Relaxed point defects in LaGeBiO6 (P312)

Each is one defect in a periodic cell, named by the atoms that it adds and removes. Nearby atoms may have rearranged, and its site needn't be the most stable one. Unless it was free, the lattice is the bulk crystal's, which may come from another functional.

One O vacancy (Bi8Ge8La8O47), relaxed in r2SCAN+rVV10:
71
Lattice="0 0 -10.4111 -5.2514 -9.0956 0 -5.2514 9.0956 0" pbc="T T T"
La -5.304 -8.918 -10.407
La -7.763 4.33 -10.387
O -3.132 -2.936 -9.027
O -3.203 -0.157 -8.968
O -6.284 1.959 -8.997
O -5.728 4.495 -9.007
O -8.493 -2.859 -8.907
O -6.218 -1.279 -8.914
O -3.76 2.789 -8.921
O -6.112 7.598 -8.874
O -6.2 -7.136 -8.779
O -8.62 -0.066 -8.843
O -3.864 -6.134 -8.733
Bi -5.214 -3.149 -8.228
Ge -2.518 -1.603 -7.907
Bi -5.069 6.09 -7.858
Ge -7.715 -1.443 -7.829
Ge -5.275 3.068 -7.772
Bi -2.718 1.453 -7.707
Bi -7.894 1.561 -7.741
Ge -5.281 -6.251 -7.41
O -4.075 -1.906 -6.89
O -4.568 1.61 -6.755
O -6.778 -2.615 -6.717
O -9.247 -1.69 -6.671
O -2.004 -0.175 -6.654
O -6.867 3.107 -6.744
O -4.439 4.399 -6.74
O -6.794 6.333 -6.701
O -4.761 -4.735 -6.617
O -7.172 -0.013 -6.643
O -4.388 -7.514 -6.511
O -1.683 2.883 -6.537
La -2.754 -4.329 -5.263
La -5.21 -0.408 -5.315
La -7.737 -4.243 -5.238
La -5.276 8.836 -5.183
O -6.006 1.629 -3.795
O -3.613 3.057 -3.769
O -6.013 4.414 -3.75
O -5.972 -7.424 -3.678
O -3.625 -6.068 -3.678
O -3.714 -2.683 -3.716
O -6.49 -1.78 -3.7
O -1.266 -1.692 -3.729
O -8.62 -0.134 -3.706
O -3.367 -0.08 -3.729
O -3.684 6.361 -3.711
O -5.938 -4.698 -3.617
Ge -5.213 3.014 -2.768
Bi -7.803 1.494 -2.724
Bi -2.562 1.555 -2.725
Ge -5.169 -6.067 -2.564
Ge -2.761 -1.481 -2.559
Bi -5.41 6.07 -2.583
Bi -5.36 -3.043 -2.456
Ge -8 -1.529 -2.54
O -6.685 2.809 -1.562
O -4.227 -7.285 -1.461
O -1.936 -2.866 -1.512
O -9.578 -1.578 -1.475
O -4.307 -1.532 -1.461
O -7.205 -0.155 -1.529
O -1.977 -0.113 -1.531
O -4.243 1.889 -1.54
O -4.667 4.454 -1.528
O -6.722 -6.247 -1.448
O -4.578 -4.642 -1.377
O -7.192 -2.895 -1.45
La -2.895 4.359 -0.107
La -5.245 0.227 -0.012
